Relaxed structures from a DFT study of interstitial H at the perfect basal screw dislocation in AlN (P63mc)

They can include metastable forms and reference structures, such as a clean host or a free molecule. Learned potentials proposed many of the starting structures, and made any amorphous part.

The defect in the dipole's cell (Al288HN288, charge +1), relaxed in r2SCAN:
577
Lattice="16.2484 -14.9327 1.5532 16.1962 14.9327 -1.5536 0 0 12.4276" pbc="T T T"
N 22.731 7.179 -0.647
Al 10.131 7.772 -0.607
Al 20.936 7.774 -0.475
N 20.941 9.67 -0.454
Al 11.952 10.226 -0.453
N 20.943 4.693 -0.369
Al 11.944 5.286 -0.387
N 11.926 7.188 -0.441
N 17.335 7.177 -0.366
Al 15.541 7.763 -0.36
N 15.542 9.658 -0.363
Al 17.336 10.252 -0.357
N 15.546 4.688 -0.28
Al 17.337 5.282 -0.291
N 17.329 12.148 -0.289
Al 15.539 12.735 -0.267
N 11.928 2.197 -0.163
Al 20.924 2.795 -0.225
N 17.325 2.196 -0.119
Al 15.535 2.791 -0.131
N 15.561 -0.295 0.119
Al 17.346 0.299 0.093
N 20.964 -0.304 0.178
Al 11.959 0.294 0.16
Al 22.739 0.314 0.242
N 3.77 2.203 0.182
Al 29.049 2.795 0.197
Al 15.556 -2.192 0.266
N 11.962 -2.792 0.361
Al 20.937 -2.202 0.383
N 10.2 -0.301 0.354
Al 10.177 -2.186 0.508
N 25.421 2.4 0.484
Al 7.441 2.793 0.514
N 10.162 -5.264 0.633
Al 22.741 -4.697 0.628
N 22.731 -2.798 0.593
H 25.548 1.391 0.615
N 7.439 4.693 0.576
Al 25.447 5.292 0.634
N 26.381 -5.238 0.914
Al 6.537 -4.665 0.937
Al 9.225 5.276 0.949
N 9.216 7.182 0.93
Al 23.643 7.776 0.884
N 6.524 -2.767 0.965
N 23.652 4.717 0.994
Al 26.446 -2.244 1.11
N 26.384 -0.314 1.116
Al 23.612 2.843 1.096
N 20.03 7.184 1.095
Al 12.844 7.758 1.122
N 12.847 9.652 1.107
Al 20.03 10.258 1.116
N 28.207 -2.81 1.196
Al 4.734 -2.194 1.174
N 9.177 2.194 1.234
N 12.851 4.692 1.192
Al 20.029 5.29 1.183
N 14.637 7.175 1.192
Al 18.235 7.769 1.179
N 18.236 9.664 1.188
Al 14.643 10.243 1.191
Al 6.481 0.329 1.305
N 18.239 4.693 1.27
Al 14.645 5.278 1.257
N 14.641 12.14 1.271
Al 18.23 12.74 1.273
N 4.719 -0.297 1.374
N 31.774 -0.3 1.429
Al 28.17 0.293 1.372
N 14.63 2.197 1.438
N 20.011 2.198 1.371
Al 12.842 2.795 1.375
Al 18.224 2.796 1.409
Al 1.117 0.299 1.458
N 14.636 -12.743 1.676
Al 18.237 -12.136 1.699
N 12.875 -0.298 1.73
N 18.256 -0.296 1.671
Al 14.653 0.297 1.654
Al 20.037 0.308 1.679
N 28.131 2.191 1.745
N 18.251 -10.238 1.842
N 14.658 -2.785 1.836
Al 18.247 -2.195 1.834
Al 4.679 2.806 1.777
N 12.862 -10.245 1.934
Al 14.659 -9.651 1.86
Al 20.042 -9.644 1.927
N 14.652 -7.756 1.921
Al 18.247 -7.166 1.931
N 18.251 -5.27 1.92
Al 14.656 -4.679 1.919
N 20.039 -2.789 1.933
Al 12.866 -2.193 1.886
N 23.726 -0.298 1.944
Al 9.222 0.279 1.9
N 6.435 2.183 1.935
N 20.043 -7.751 2.014
Al 12.862 -7.157 1.995
N 12.864 -5.268 2.005
Al 20.043 -4.687 1.991
Al 26.409 2.9 2.035
N 9.238 -2.771 2.106
Al 6.501 5.266 2.12
N 9.242 -7.748 2.186
Al 23.665 -7.178 2.231
N 23.674 -5.272 2.196
Al 9.248 -4.669 2.202
Al 23.667 -2.198 2.154
N 26.383 4.752 2.166
N 7.454 -5.257 2.467
Al 25.464 -4.697 2.472
Al 7.456 -2.181 2.507
N 10.157 4.688 2.549
N 22.728 7.19 2.467
Al 10.135 7.754 2.504
N 25.455 -2.79 2.559
Al 22.724 5.3 2.559
Al 20.933 7.777 2.633
N 3.824 -2.78 2.727
N 7.501 -0.286 2.714
N 22.663 2.186 2.739
N 20.935 4.707 2.741
Al 11.946 5.28 2.72
N 11.932 7.177 2.666
N 17.334 7.178 2.74
Al 15.54 7.763 2.746
N 15.541 9.658 2.743
N 20.939 9.672 2.653
Al 11.942 10.232 2.652
Al 17.336 10.252 2.75
Al 29.107 -2.202 2.782
Al 25.431 0.265 2.766
Al 10.153 2.8 2.775
N 15.544 4.688 2.826
Al 17.336 5.283 2.815
N 17.33 12.148 2.819
Al 15.54 12.735 2.842
N 29.083 -0.306 2.912
N 11.929 2.195 2.943
Al 20.901 2.812 2.89
N 2.023 -0.295 2.986
Al 3.806 0.311 2.975
Al 30.871 0.291 3.001
N 17.324 2.197 2.986
Al 15.533 2.791 2.974
N 17.336 -12.736 3.228
Al 15.55 -12.143 3.244
N 15.561 -0.294 3.225
Al 17.345 0.3 3.198
N 20.945 -0.305 3.284
Al 11.959 0.293 3.267
N 3.77 2.201 3.289
Al 29.07 2.794 3.307
N 15.557 -10.246 3.397
Al 17.35 -9.649 3.403
N 17.348 -2.784 3.394
Al 15.556 -2.192 3.373
Al 22.699 0.325 3.353
N 20.952 -10.228 3.48
Al 11.98 -9.62 3.519
N 17.347 -7.755 3.476
Al 15.553 -7.164 3.474
N 15.556 -5.27 3.474
Al 17.348 -4.681 3.465
N 11.962 -2.792 3.468
Al 20.947 -2.204 3.484
N 10.2 -0.302 3.461
N 25.401 2.189 3.484
N 11.959 -7.736 3.56
Al 20.952 -7.172 3.583
N 20.959 -5.272 3.559
Al 11.959 -4.683 3.567
Al 10.177 -2.187 3.614
Al 7.441 2.789 3.621
Al 10.158 -7.157 3.725
N 10.162 -5.262 3.741
Al 22.749 -4.684 3.724
N 22.741 -2.781 3.687
N 7.438 4.686 3.684
N 22.748 -7.765 3.756
Al 25.441 5.309 3.756
N 26.39 -5.278 4.027
Al 6.536 -4.663 4.044
N 9.213 7.168 4.039
Al 23.64 7.785 3.996
N 6.524 -2.765 4.072
N 23.66 4.697 4.096
Al 9.223 5.267 4.056
Al 26.406 -2.21 4.156
Al 23.658 2.802 4.168
N 20.028 7.188 4.204
Al 12.845 7.757 4.226
N 12.847 9.651 4.21
Al 20.03 10.257 4.224
N 28.189 -2.806 4.297
Al 4.733 -2.194 4.281
N 26.426 -0.324 4.274
N 9.178 2.194 4.342
N 12.852 4.687 4.299
Al 20.024 5.296 4.293
N 14.638 7.174 4.299
Al 18.233 7.771 4.286
N 18.236 9.665 4.295
Al 14.642 10.242 4.297
Al 6.48 0.328 4.413
N 18.236 4.695 4.377
Al 14.645 5.277 4.364
N 14.638 12.139 4.377
Al 18.232 12.739 4.38
N 4.718 -0.297 4.481
N 31.776 -0.3 4.536
Al 28.182 0.286 4.492
N 14.63 2.197 4.545
N 19.999 2.198 4.48
Al 12.842 2.792 4.482
Al 18.217 2.797 4.518
Al 1.119 0.299 4.565
N 14.65 -12.743 4.782
Al 18.237 -12.137 4.805
N 12.874 -0.297 4.837
N 18.249 -0.298 4.779
Al 14.653 0.296 4.761
Al 20.027 0.307 4.788
N 28.142 2.187 4.84
N 18.25 -10.239 4.949
N 14.658 -2.785 4.943
Al 18.247 -2.197 4.938
Al 4.679 2.806 4.884
N 12.872 -10.245 5.04
Al 14.665 -9.65 4.969
Al 20.042 -9.645 5.033
N 14.654 -7.755 5.029
Al 18.247 -7.166 5.037
N 18.251 -5.27 5.026
Al 14.656 -4.679 5.027
N 20.039 -2.79 5.034
Al 12.866 -2.193 4.993
N 23.727 -0.298 5.038
Al 9.222 0.278 5.007
N 6.435 2.182 5.044
Al 26.372 2.806 5.046
N 20.043 -7.751 5.119
Al 12.864 -7.156 5.108
N 12.864 -5.268 5.116
Al 20.044 -4.687 5.095
N 9.238 -2.77 5.214
Al 23.673 -2.199 5.249
N 26.374 4.689 5.249
Al 6.501 5.265 5.225
N 9.236 -7.736 5.301
Al 23.665 -7.181 5.333
N 23.675 -5.276 5.295
Al 9.248 -4.668 5.31
N 7.453 -5.25 5.576
Al 25.468 -4.697 5.562
N 25.455 -2.794 5.645
Al 7.455 -2.182 5.614
N 22.728 7.179 5.572
Al 10.137 7.748 5.604
N 10.157 4.688 5.659
Al 22.726 5.283 5.66
Al 20.934 7.775 5.741
N 3.825 -2.78 5.835
N 7.501 -0.286 5.822
Al 25.445 0.269 5.838
N 22.661 2.174 5.832
N 20.933 4.704 5.846
Al 11.947 5.277 5.826
N 11.933 7.173 5.77
N 17.334 7.178 5.848
N 15.543 9.656 5.848
N 20.94 9.671 5.76
Al 11.941 10.228 5.754
Al 29.098 -2.207 5.88
Al 10.153 2.8 5.884
N 15.544 4.687 5.933
Al 17.335 5.283 5.923
Al 15.541 7.762 5.852
Al 17.336 10.252 5.856
N 17.332 12.147 5.925
Al 15.543 12.734 5.944
N 29.097 -0.311 6.026
Al 20.903 2.808 5.991
N 2.025 -0.295 6.093
Al 3.807 0.311 6.083
Al 30.876 0.291 6.11
N 11.93 2.196 6.052
N 17.321 2.197 6.095
Al 15.532 2.79 6.082
N 17.339 -12.736 6.336
N 15.558 -0.295 6.333
Al 17.341 0.299 6.306
Al 15.554 -12.143 6.354
N 20.944 -0.308 6.387
Al 11.959 0.294 6.375
Al 22.702 0.32 6.446
N 3.771 2.202 6.397
Al 29.059 2.79 6.409
N 15.559 -10.247 6.506
Al 17.351 -9.65 6.511
N 17.346 -2.786 6.499
Al 15.554 -2.193 6.48
N 20.952 -10.229 6.586
Al 11.967 -9.645 6.622
N 17.348 -7.755 6.583
Al 15.554 -7.165 6.582
N 15.555 -5.271 6.581
Al 17.348 -4.682 6.571
N 11.962 -2.791 6.576
Al 20.946 -2.207 6.584
N 10.2 -0.3 6.569
N 25.395 2.176 6.573
N 11.951 -7.751 6.666
Al 20.952 -7.174 6.688
N 20.957 -5.275 6.664
Al 11.959 -4.681 6.676
Al 10.176 -2.186 6.722
Al 7.442 2.794 6.73
Al 10.158 -7.154 6.835
Al 22.748 -4.688 6.818
N 22.738 -2.787 6.783
N 7.439 4.693 6.793
Al 25.444 5.281 6.846
N 22.747 -7.768 6.86
N 10.163 -5.26 6.85
N 26.391 -5.287 7.127
Al 23.643 7.774 7.099
Al 6.536 -4.662 7.154
N 6.524 -2.765 7.181
Al 26.4 -2.215 7.224
N 23.659 4.684 7.199
Al 9.227 5.274 7.166
N 9.217 7.18 7.15
Al 23.658 2.791 7.254
N 20.028 7.185 7.311
Al 12.846 7.752 7.328
N 12.85 9.643 7.312
Al 20.03 10.256 7.331
N 28.186 -2.81 7.404
Al 4.733 -2.194 7.389
N 26.424 -0.33 7.363
N 12.851 4.691 7.409
Al 20.026 5.293 7.399
N 14.639 7.172 7.407
Al 18.234 7.769 7.394
N 18.236 9.664 7.402
Al 14.645 10.239 7.401
Al 6.481 0.329 7.519
N 9.178 2.196 7.45
N 18.237 4.693 7.484
Al 14.646 5.276 7.472
N 14.647 12.134 7.48
Al 18.231 12.739 7.487
N 4.719 -0.297 7.589
N 31.782 -0.301 7.644
Al 28.182 0.276 7.594
N 20.001 2.195 7.585
Al 12.842 2.795 7.591
Al 18.218 2.796 7.624
Al 1.122 0.299 7.673
N 14.63 2.198 7.654
N 14.647 -12.742 7.889
Al 18.238 -12.137 7.914
N 12.874 -0.297 7.945
N 18.248 -0.299 7.884
Al 14.653 0.297 7.869
Al 20.026 0.304 7.891
N 28.139 2.177 7.947
Al 18.244 -2.198 8.043
Al 4.68 2.808 7.992
N 12.868 -10.25 8.147
N 18.251 -10.239 8.057
Al 14.661 -9.653 8.075
Al 20.042 -9.645 8.14
N 14.653 -7.758 8.135
Al 18.246 -7.167 8.145
N 18.249 -5.272 8.133
Al 14.655 -4.682 8.134
N 14.658 -2.786 8.051
N 20.034 -2.795 8.134
Al 12.866 -2.192 8.101
N 23.724 -0.314 8.141
Al 9.222 0.28 8.115
Al 26.371 2.798 8.134
N 20.042 -7.752 8.225
Al 12.86 -7.165 8.213
N 12.863 -5.273 8.222
Al 20.041 -4.692 8.198
N 6.436 2.184 8.151
N 9.237 -2.77 8.322
Al 23.667 -2.212 8.338
Al 6.503 5.272 8.336
N 9.24 -7.756 8.402
Al 23.664 -7.187 8.435
N 23.669 -5.287 8.395
Al 9.248 -4.668 8.418
N 26.372 4.679 8.352
Al 25.46 -4.716 8.649
N 7.455 -5.258 8.682
N 25.445 -2.823 8.717
Al 7.455 -2.18 8.722
N 22.73 7.173 8.677
Al 10.133 7.769 8.718
N 10.157 4.692 8.767
Al 22.729 5.276 8.763
Al 20.936 7.771 8.847
N 3.825 -2.781 8.942
N 7.501 -0.285 8.929
Al 25.444 0.26 8.904
N 22.662 2.161 8.938
Al 11.945 5.285 8.934
N 11.928 7.187 8.879
N 20.941 9.668 8.867
Al 11.961 10.211 8.862
Al 29.114 -2.211 8.975
Al 10.153 2.803 8.992
N 15.546 4.687 9.042
N 20.936 4.699 8.951
Al 17.337 5.282 9.031
N 17.335 7.177 8.956
Al 15.541 7.761 8.96
N 15.541 9.657 8.956
Al 17.336 10.251 8.964
N 17.33 12.147 9.033
N 29.106 -0.316 9.129
Al 20.907 2.803 9.095
Al 15.541 12.733 9.053
N 2.025 -0.295 9.202
Al 3.807 0.312 9.19
Al 30.88 0.291 9.214
N 11.929 2.198 9.159
N 17.325 2.196 9.204
Al 15.535 2.79 9.191
N 17.337 -12.736 9.443
N 15.56 -0.295 9.441
Al 17.345 0.298 9.414
Al 15.55 -12.143 9.46
N 20.94 -0.316 9.491
Al 11.959 0.295 9.482
Al 22.695 0.306 9.537
N 3.771 2.204 9.504
Al 29.054 2.785 9.514
N 15.557 -10.247 9.613
Al 17.349 -9.65 9.619
N 17.349 -2.785 9.608
Al 15.556 -2.193 9.587
N 20.954 -10.225 9.694
Al 11.964 -9.651 9.728
N 17.347 -7.755 9.691
Al 15.552 -7.167 9.689
N 15.556 -5.272 9.688
Al 17.348 -4.682 9.678
N 11.962 -2.793 9.683
Al 20.93 -2.213 9.682
N 10.2 -0.3 9.676
N 25.402 2.155 9.682
N 11.951 -7.757 9.774
Al 20.947 -7.177 9.796
N 20.95 -5.281 9.772
Al 11.958 -4.684 9.781
Al 10.177 -2.186 9.829
Al 7.442 2.794 9.836
Al 10.156 -7.162 9.938
Al 22.739 -4.709 9.912
N 22.716 -2.817 9.861
N 7.44 4.693 9.899
Al 25.444 5.277 9.95
N 22.751 -7.754 9.974
N 10.162 -5.266 9.955
N 26.383 -5.242 10.248
Al 26.452 -2.303 10.233
Al 23.644 7.774 10.203
Al 6.537 -4.664 10.259
N 6.524 -2.766 10.286
N 23.661 4.676 10.305
Al 9.225 5.279 10.271
N 9.214 7.187 10.254
N 26.465 -0.422 10.362
Al 23.663 2.781 10.354
N 20.03 7.182 10.418
Al 12.846 7.755 10.442
N 12.85 9.648 10.43
Al 20.031 10.256 10.437
N 28.216 -2.837 10.501
Al 4.734 -2.194 10.496
N 12.85 4.695 10.515
Al 20.03 5.289 10.506
N 14.639 7.173 10.514
Al 18.235 7.769 10.5
N 18.236 9.664 10.509
Al 14.646 10.241 10.511
Al 6.481 0.33 10.626
N 9.178 2.196 10.556
N 18.241 4.691 10.592
Al 14.646 5.277 10.579
N 14.64 12.137 10.59
Al 18.231 12.739 10.594
N 4.719 -0.297 10.695
Al 28.182 0.269 10.689
N 20.014 2.19 10.694
Al 12.842 2.797 10.698
Al 18.226 2.793 10.733
N 31.777 -0.302 10.754
Al 1.119 0.299 10.781
N 14.63 2.198 10.76
N 14.643 -12.743 10.997
Al 18.237 -12.137 11.021
N 18.255 -0.299 10.994
Al 14.653 0.298 10.976
Al 20.036 0.3 11.003
N 12.875 -0.297 11.051
N 28.13 2.164 11.058
Al 4.68 2.808 11.099
N 18.25 -10.239 11.164
Al 14.658 -9.655 11.182
Al 20.041 -9.645 11.248
N 14.651 -7.759 11.242
N 18.251 -5.27 11.241
Al 14.655 -4.681 11.241
N 14.658 -2.786 11.158
Al 12.866 -2.193 11.207
Al 18.247 -2.197 11.153
N 23.68 -0.388 11.232
Al 9.222 0.28 11.221
Al 26.372 2.786 11.232
N 12.864 -10.255 11.256
N 20.041 -7.752 11.334
Al 12.859 -7.165 11.318
Al 18.246 -7.166 11.252
N 12.863 -5.274 11.327
Al 20.044 -4.689 11.31
N 20.043 -2.789 11.251
N 6.436 2.184 11.256
N 9.238 -2.771 11.427
Al 23.562 -2.281 11.433
Al 6.503 5.274 11.44
N 9.24 -7.759 11.507
Al 23.669 -7.163 11.549
N 23.682 -5.235 11.513
Al 9.248 -4.669 11.523
N 26.368 4.675 11.458
N 7.455 -5.259 11.787
Al 25.469 -4.657 11.781
Al 7.456 -2.181 11.828
N 25.461 -2.637 11.852
Al 25.442 -0.487 11.866
N 10.157 4.692 11.87
Al 22.73 5.284 11.866
N 3.825 -2.781 12.049
N 7.501 -0.286 12.035
Al 29.103 -2.212 12.087
N 22.705 2.162 12.06
Al 10.153 2.803 12.097
N 29.082 -0.317 12.237
N 2.024 -0.295 12.308
Al 3.806 0.312 12.297
Al 30.868 0.289 12.322
N 17.335 -12.736 12.55
Al 15.547 -12.144 12.567
N 15.556 -10.248 12.719
Al 17.349 -9.65 12.725
N 17.35 -2.784 12.715
N 20.954 -10.225 12.801
Al 11.959 -9.647 12.834
N 17.346 -7.755 12.798
Al 15.553 -7.166 12.795
N 15.556 -5.271 12.794
Al 17.348 -4.681 12.786
N 11.95 -7.754 12.881
Al 20.949 -7.175 12.903
N 20.955 -5.276 12.881
Al 11.958 -4.682 12.887
Al 10.156 -7.158 13.042
N 22.751 -7.752 13.074
